Relaxed structures from a DFT study of Cu on W's site at the 1/2⟨111⟩ 71° mixed dislocation in W (Im-3m)

They can include metastable forms and reference structures, such as a clean host or a free molecule. Learned potentials proposed many of the starting structures, and made any amorphous part.

The defect in the dipole's cell (CuW608), relaxed in PBEsol with the first 420 atoms held:
609
Lattice="37.532 0 -0.4553 1.2473 31.2353 0.4388 0 0 8.1959" pbc="T T T"
W 36.922 8.81 -0.157
W 33.022 10.916 -0.154
W 36.726 13.341 -0.213
W 33.29 2.059 -0.055
W 29.279 4.149 -0.1
W 21.42 4.219 -0.142
W 37.208 4.397 -0.07
W 25.363 6.362 -0.116
W 33.159 6.452 -0.11
W 17.566 6.561 -0.118
W 29.231 8.595 -0.12
W 21.526 8.669 -0.101
W 25.385 10.83 -0.106
W 17.797 11.057 -0.054
W 29.192 13.066 -0.135
W 21.614 13.177 -0.065
W 37.399 0.061 0.01
W 13.908 8.953 -0.039
W 6.756 9.249 0.12
W 10.371 11.446 0.058
W 6.653 13.708 0.131
W 2.994 11.273 0.212
W 3.523 6.744 0.343
W 3.838 2.419 0.469
W 7.911 0.322 0.568
W 7.907 4.784 0.565
W 15.943 0.062 0.672
W 11.978 2.424 0.666
W 35.546 11.012 0.735
W 35.432 15.554 0.689
W 24.043 4.155 0.781
W 31.907 4.207 0.823
W 16.131 4.413 0.751
W 27.957 6.356 0.797
W 20.171 6.474 0.792
W 35.771 6.537 0.798
W 12.288 6.76 0.789
W 24.091 8.611 0.802
W 31.803 8.641 0.783
W 16.423 8.842 0.838
W 27.934 10.818 0.79
W 20.313 10.959 0.836
W 24.13 13.098 0.822
W 31.718 13.124 0.751
W 35.968 2.169 0.872
W 12.826 11.303 0.92
W 16.62 13.393 0.892
W 16.709 17.959 0.935
W 9.076 9.259 1.008
W 9.16 13.718 0.997
W 12.926 15.843 0.955
W 9.161 18.182 1.005
W 5.337 20.39 1.029
W 12.977 20.359 0.983
W 1.452 22.523 1.033
W 9.16 22.655 1.008
W 13.052 24.835 1.013
W 5.264 24.85 1.003
W 1.271 26.945 0.972
W 9.16 27.111 1.008
W 5.193 29.272 0.968
W 13.122 29.267 1.047
W 5.451 11.428 1.072
W 1.678 13.475 1.123
W 5.385 15.907 1.051
W 1.591 18.018 1.079
W 1.912 8.925 1.174
W 2.36 4.516 1.311
W 6.277 6.861 1.318
W 2.561 0.18 1.399
W 6.558 2.53 1.437
W 37.383 29.07 1.386
W 10.575 0.283 1.526
W 37.806 20.226 1.523
W 37.581 24.701 1.46
W 14.682 2.297 1.61
W 10.719 4.663 1.593
W 34.229 13.221 1.635
W 37.92 15.684 1.569
W 26.66 4.128 1.707
W 18.784 4.309 1.671
W 34.549 4.293 1.742
W 22.768 6.404 1.702
W 30.556 6.389 1.712
W 14.949 6.658 1.708
W 26.66 8.584 1.707
W 18.968 8.748 1.732
W 34.368 8.715 1.682
W 30.483 10.849 1.685
W 22.843 10.88 1.731
W 26.659 13.057 1.709
W 11.452 9.096 1.848
W 15.3 11.17 1.795
W 19.111 13.28 1.779
W 15.421 15.735 1.838
W 7.911 11.514 1.931
W 11.654 13.638 1.864
W 7.902 15.95 1.929
W 11.69 18.141 1.892
W 15.507 20.279 1.878
W 7.886 20.421 1.924
W 4.017 22.598 1.932
W 11.729 22.629 1.912
W 7.863 24.883 1.917
W 3.912 27.032 1.891
W 11.777 27.084 1.933
W 7.839 29.327 1.903
W 4.376 9.074 2.019
W 4.16 13.613 1.998
W 4.102 18.114 1.963
W 15.78 29.173 1.978
W 0.517 11.131 2.072
W 0.861 6.637 2.158
W 35.952 31.177 2.249
W 5.245 0.282 2.342
W 1.129 2.289 2.257
W 5.096 4.655 2.27
W 9.261 2.533 2.429
W 13.256 0.18 2.469
W 17.369 2.176 2.541
W 9.531 6.867 2.54
W 36.726 13.341 2.519
W 32.94 15.429 2.542
W 36.627 17.897 2.471
W 29.279 4.149 2.632
W 21.42 4.219 2.59
W 13.451 4.529 2.555
W 25.363 6.362 2.616
W 33.159 6.452 2.622
W 17.566 6.561 2.614
W 29.231 8.595 2.612
W 21.526 8.669 2.631
W 36.922 8.81 2.575
W 25.385 10.83 2.626
W 33.022 10.916 2.578
W 29.192 13.066 2.597
W 37.399 0.061 2.742
W 33.29 2.059 2.677
W 37.208 4.397 2.662
W 13.908 8.953 2.693
W 17.797 11.057 2.678
W 21.614 13.177 2.667
W 14.137 13.515 2.74
W 17.91 15.619 2.723
W 10.371 11.446 2.79
W 10.42 15.925 2.807
W 14.206 18.062 2.78
W 6.628 18.173 2.849
W 10.435 20.409 2.82
W 6.588 22.644 2.835
W 14.294 22.57 2.815
W 2.66 24.786 2.824
W 10.456 24.877 2.831
W 6.541 27.09 2.815
W 2.529 29.18 2.769
W 10.478 29.326 2.844
W 6.756 9.249 2.852
W 2.994 11.273 2.944
W 6.653 13.708 2.863
W 2.88 15.809 2.904
W 2.798 20.323 2.869
W 14.401 27.02 2.856
W 3.523 6.744 3.075
W 3.838 2.419 3.201
W 7.911 0.322 3.3
W 7.907 4.784 3.297
W 15.943 0.062 3.404
W 11.978 2.424 3.398
W 35.432 15.554 3.421
W 24.043 4.155 3.513
W 16.131 4.413 3.483
W 27.957 6.356 3.529
W 20.171 6.474 3.524
W 35.771 6.537 3.53
W 12.288 6.76 3.521
W 24.091 8.611 3.534
W 31.803 8.641 3.515
W 27.934 10.818 3.522
W 35.546 11.012 3.467
W 31.718 13.124 3.483
W 35.968 2.169 3.604
W 31.907 4.207 3.555
W 16.423 8.842 3.57
W 20.313 10.959 3.568
W 24.13 13.098 3.554
W 16.62 13.393 3.624
W 9.076 9.259 3.741
W 12.826 11.303 3.652
W 9.16 13.718 3.729
W 12.926 15.843 3.687
W 16.709 17.959 3.667
W 9.161 18.182 3.737
W 12.977 20.359 3.715
W 9.16 22.655 3.74
W 13.052 24.835 3.745
W 5.264 24.85 3.735
W 1.271 26.945 3.704
W 9.16 27.111 3.74
W 5.193 29.272 3.7
W 5.451 11.428 3.804
W 5.385 15.907 3.783
W 1.591 18.018 3.811
W 5.337 20.39 3.761
W 1.452 22.523 3.765
W 13.122 29.267 3.779
W 1.912 8.925 3.906
W 1.678 13.475 3.855
W 2.36 4.516 4.043
W 6.277 6.861 4.05
W 2.561 0.18 4.131
W 37.383 29.07 4.118
W 6.558 2.53 4.169
W 37.581 24.701 4.192
W 10.576 0.283 4.258
W 14.682 2.297 4.342
W 10.719 4.663 4.325
W 37.92 15.684 4.301
W 37.806 20.226 4.255
W 26.66 4.128 4.439
W 18.784 4.309 4.403
W 22.768 6.404 4.434
W 30.556 6.389 4.444
W 14.949 6.658 4.44
W 26.66 8.584 4.439
W 34.368 8.715 4.414
W 30.483 10.849 4.417
W 26.659 13.057 4.441
W 34.229 13.221 4.367
W 34.549 4.293 4.474
W 18.968 8.748 4.464
W 22.843 10.88 4.463
W 15.3 11.17 4.526
W 19.111 13.28 4.511
W 11.452 9.096 4.58
W 11.655 13.638 4.596
W 15.421 15.735 4.57
W 11.69 18.141 4.624
W 15.507 20.279 4.61
W 11.729 22.629 4.644
W 7.863 24.883 4.649
W 3.912 27.032 4.623
W 7.839 29.327 4.635
W 7.911 11.514 4.663
W 4.16 13.613 4.73
W 7.902 15.95 4.661
W 4.102 18.114 4.695
W 7.886 20.421 4.656
W 4.017 22.598 4.664
W 11.777 27.084 4.665
W 15.78 29.173 4.71
W 4.376 9.074 4.751
W 0.517 11.131 4.804
W 0.861 6.637 4.89
W 1.129 2.289 4.989
W 5.096 4.655 5.002
W 35.952 31.177 4.981
W 5.245 0.282 5.074
W 13.256 0.18 5.201
W 9.261 2.533 5.161
W 36.627 17.897 5.203
W 17.369 2.176 5.273
W 21.42 4.219 5.322
W 13.451 4.529 5.287
W 25.363 6.362 5.348
W 17.566 6.561 5.346
W 9.53 6.866 5.272
W 29.231 8.595 5.344
W 36.922 8.81 5.307
W 33.022 10.916 5.31
W 29.192 13.066 5.329
W 36.726 13.341 5.251
W 32.94 15.429 5.274
W 33.29 2.059 5.409
W 29.279 4.149 5.364
W 37.207 4.397 5.394
W 33.159 6.452 5.354
W 21.526 8.669 5.363
W 13.908 8.953 5.425
W 25.385 10.83 5.358
W 17.797 11.057 5.41
W 21.614 13.177 5.399
W 37.399 0.061 5.474
W 10.371 11.446 5.522
W 14.137 13.515 5.472
W 17.91 15.619 5.455
W 10.42 15.925 5.539
W 14.206 18.062 5.511
W 14.294 22.57 5.547
W 6.541 27.09 5.547
W 2.529 29.18 5.501
W 6.756 9.249 5.584
W 6.653 13.708 5.595
W 2.88 15.809 5.636
W 6.628 18.173 5.581
W 2.798 20.323 5.601
W 10.435 20.409 5.552
W 6.588 22.644 5.567
W 2.66 24.786 5.556
W 10.456 24.877 5.563
W 14.401 27.02 5.588
W 10.478 29.326 5.576
W 2.994 11.273 5.676
W 3.523 6.744 5.807
W 3.838 2.419 5.933
W 7.911 0.322 6.032
W 7.907 4.784 6.029
W 15.943 0.062 6.136
W 11.978 2.424 6.13
W 24.043 4.155 6.245
W 16.131 4.413 6.215
W 31.803 8.641 6.246
W 35.546 11.012 6.199
W 31.718 13.124 6.215
W 35.432 15.554 6.153
W 35.968 2.169 6.336
W 31.907 4.207 6.287
W 27.957 6.356 6.261
W 20.171 6.474 6.256
W 35.771 6.537 6.262
W 12.288 6.76 6.253
W 24.091 8.611 6.266
W 16.423 8.842 6.302
W 27.934 10.818 6.254
W 20.313 10.959 6.3
W 24.13 13.098 6.286
W 12.826 11.303 6.384
W 16.62 13.393 6.356
W 12.926 15.843 6.419
W 16.709 17.959 6.399
W 12.977 20.359 6.447
W 1.271 26.945 6.436
W 5.193 29.272 6.432
W 9.076 9.26 6.472
W 5.451 11.428 6.536
W 9.16 13.718 6.46
W 5.385 15.907 6.515
W 1.591 18.018 6.543
W 9.161 18.182 6.469
W 5.337 20.39 6.493
W 1.452 22.523 6.497
W 9.16 22.655 6.472
W 13.052 24.835 6.477
W 5.264 24.85 6.467
W 9.16 27.111 6.472
W 13.122 29.267 6.511
W 1.912 8.925 6.638
W 1.678 13.475 6.587
W 2.36 4.516 6.775
W 6.277 6.861 6.782
W 2.561 0.18 6.863
W 6.558 2.53 6.901
W 37.581 24.701 6.924
W 37.383 29.07 6.85
W 10.575 0.283 6.99
W 37.92 15.684 7.033
W 37.806 20.226 6.987
W 14.682 2.297 7.074
W 18.784 4.309 7.135
W 10.719 4.663 7.057
W 34.368 8.715 7.146
W 30.483 10.849 7.149
W 34.229 13.221 7.099
W 26.66 4.128 7.171
W 34.549 4.293 7.206
W 22.768 6.404 7.166
W 30.556 6.389 7.176
W 14.949 6.658 7.172
W 26.66 8.584 7.171
W 18.968 8.748 7.196
W 22.843 10.88 7.195
W 26.659 13.057 7.173
W 19.111 13.28 7.243
W 11.452 9.096 7.312
W 15.3 11.17 7.259
W 11.654 13.638 7.328
W 15.421 15.735 7.302
W 15.507 20.279 7.342
W 7.911 11.514 7.395
W 7.902 15.95 7.393
W 4.102 18.114 7.427
W 11.69 18.141 7.356
W 7.886 20.421 7.388
W 4.017 22.598 7.396
W 11.729 22.629 7.376
W 7.863 24.883 7.381
W 3.912 27.032 7.355
W 11.777 27.084 7.397
W 15.78 29.173 7.442
W 7.839 29.327 7.367
W 4.376 9.074 7.483
W 0.517 11.131 7.536
W 4.16 13.613 7.462
W 0.861 6.637 7.622
W 1.129 2.289 7.721
W 5.096 4.655 7.734
W 35.952 31.177 7.713
W 5.245 0.282 7.806
W 13.256 0.18 7.933
W 9.261 2.532 7.893
W 36.627 17.897 7.935
W 17.369 2.176 8.005
W 13.451 4.529 8.019
W 9.531 6.866 8.004
W 32.94 15.429 8.006
W 14.137 13.515 8.204
W 17.91 15.619 8.187
W 14.206 18.062 8.244
W 2.529 29.18 8.234
W 10.42 15.925 8.271
W 6.628 18.173 8.313
W 2.798 20.323 8.333
W 10.435 20.409 8.284
W 6.588 22.644 8.299
W 14.294 22.57 8.279
W 2.66 24.786 8.288
W 10.456 24.877 8.295
W 14.401 27.02 8.32
W 6.541 27.09 8.279
W 10.478 29.326 8.308
W 2.88 15.809 8.368
W 25.342 1.909 -0.124
Cu 26.036 24.336 0.196
W 22.373 26.697 0.166
W 26.569 28.682 0.313
W 22.57 31.051 0.252
W 30.575 30.956 0.378
W 30.74 26.587 0.456
W 34.693 28.952 0.459
W 35.302 20.107 0.64
W 34.964 24.602 0.556
W 20.043 2.062 0.738
W 31.658 17.629 0.711
W 31.44 22.169 0.68
W 27.979 1.91 0.816
W 27.918 15.294 0.781
W 24.169 17.607 0.84
W 27.898 19.756 0.772
W 24.351 22.139 0.83
W 20.401 15.503 0.873
W 20.516 20.064 0.913
W 16.85 22.491 0.98
W 20.866 24.575 1.007
W 17.037 26.931 1.043
W 21.145 28.936 1.11
W 25.11 26.578 1.179
W 25.25 30.945 1.199
W 29.274 28.708 1.3
W 33.26 31.061 1.319
W 29.577 24.374 1.409
W 33.467 26.725 1.407
W 33.906 22.314 1.534
W 34.141 17.764 1.589
W 30.365 19.816 1.633
W 22.7 1.968 1.672
W 30.626 1.967 1.75
W 30.434 15.335 1.66
W 26.661 17.534 1.706
W 26.739 22.07 1.661
W 22.897 15.397 1.755
W 19.2 17.843 1.819
W 22.991 19.934 1.782
W 19.392 22.394 1.871
W 23.543 24.472 1.917
W 15.649 24.766 1.922
W 19.691 26.824 1.965
W 19.88 31.175 2.045
W 23.847 28.806 2.064
W 27.944 26.466 2.178
W 27.912 30.91 2.161
W 36.147 26.842 2.331
W 31.987 28.824 2.255
W 36.43 22.427 2.415
W 32.306 24.496 2.371
W 32.822 19.968 2.495
W 25.342 1.908 2.609
W 25.402 15.319 2.634
W 29.164 17.54 2.574
W 25.449 19.811 2.633
W 29.053 22.006 2.57
W 21.684 17.72 2.699
W 21.902 22.28 2.742
W 18.021 20.18 2.765
W 18.252 24.678 2.83
W 26.316 24.401 2.904
W 22.375 26.698 2.9
W 18.454 29.061 2.907
W 26.57 28.699 3.048
W 22.571 31.05 2.986
W 30.576 30.958 3.114
W 30.744 26.588 3.191
W 34.693 28.951 3.192
W 34.963 24.601 3.288
W 31.658 17.629 3.444
W 35.302 20.107 3.372
W 31.438 22.17 3.413
W 27.979 1.911 3.548
W 20.043 2.062 3.471
W 27.918 15.295 3.514
W 27.903 19.747 3.495
W 20.401 15.503 3.605
W 24.169 17.607 3.572
W 20.517 20.064 3.644
W 24.357 22.145 3.564
W 16.85 22.49 3.712
W 20.872 24.577 3.734
W 17.037 26.931 3.775
W 21.144 28.937 3.842
W 25.115 26.56 3.893
W 25.248 30.947 3.932
W 29.268 28.702 4.033
W 29.578 24.379 4.135
W 33.467 26.724 4.139
W 33.26 31.06 4.052
W 34.141 17.764 4.32
W 33.908 22.313 4.266
W 22.701 1.967 4.404
W 30.434 15.335 4.392
W 26.661 17.531 4.438
W 30.364 19.82 4.363
W 26.728 21.983 4.399
W 30.625 1.966 4.483
W 22.896 15.396 4.486
W 22.992 19.931 4.511
W 19.2 17.844 4.551
W 19.388 22.394 4.601
W 23.527 24.471 4.659
W 15.649 24.766 4.654
W 19.69 26.823 4.696
W 23.858 28.791 4.803
W 19.881 31.173 4.777
W 27.936 26.439 4.923
W 27.913 30.907 4.896
W 31.985 28.825 4.989
W 36.431 22.427 5.146
W 32.31 24.495 5.106
W 36.147 26.842 5.062
W 32.823 19.967 5.228
W 25.342 1.908 5.341
W 29.163 17.542 5.307
W 29.051 22.008 5.311
W 25.402 15.318 5.366
W 21.684 17.72 5.431
W 25.449 19.808 5.376
W 18.021 20.18 5.497
W 21.897 22.276 5.469
W 26.327 24.337 5.639
W 18.251 24.678 5.562
W 22.375 26.701 5.631
W 18.455 29.061 5.639
W 22.57 31.051 5.717
W 26.562 28.692 5.773
W 30.576 30.957 5.845
W 30.742 26.582 5.921
W 34.693 28.951 5.923
W 34.964 24.601 6.019
W 35.303 20.107 6.104
W 31.443 22.167 6.14
W 20.043 2.062 6.203
W 27.918 15.294 6.245
W 31.658 17.629 6.175
W 27.903 19.742 6.235
W 27.979 1.91 6.281
W 20.4 15.503 6.337
W 24.168 17.605 6.304
W 24.342 22.129 6.294
W 20.517 20.062 6.376
W 16.849 22.49 6.444
W 20.862 24.577 6.467
W 17.035 26.931 6.507
W 21.145 28.936 6.573
W 25.141 26.514 6.65
W 25.25 30.944 6.665
W 29.258 28.688 6.767
W 33.261 31.061 6.784
W 29.585 24.369 6.876
W 33.468 26.725 6.871
W 33.91 22.312 6.998
W 22.701 1.966 7.136
W 30.434 15.336 7.124
W 34.141 17.764 7.053
W 30.363 19.817 7.094
W 26.715 22.077 7.15
W 30.626 1.967 7.215
W 22.896 15.396 7.219
W 26.66 17.533 7.173
W 22.989 19.928 7.245
W 19.2 17.843 7.283
W 19.39 22.393 7.334
W 23.491 24.456 7.376
W 15.649 24.766 7.386
W 19.693 26.824 7.429
W 23.852 28.798 7.527
W 19.881 31.174 7.509
W 27.91 30.906 7.625
W 27.941 26.429 7.652
W 31.985 28.822 7.719
W 32.315 24.493 7.836
W 36.147 26.842 7.795
W 36.431 22.427 7.879
W 29.164 17.54 8.039
W 32.822 19.968 7.96
W 29.062 21.979 8.029
W 25.402 15.319 8.098
W 25.452 19.819 8.099
W 21.685 17.72 8.164
W 18.021 20.18 8.229
W 21.895 22.272 8.204
W 18.251 24.678 8.293
W 18.454 29.062 8.371
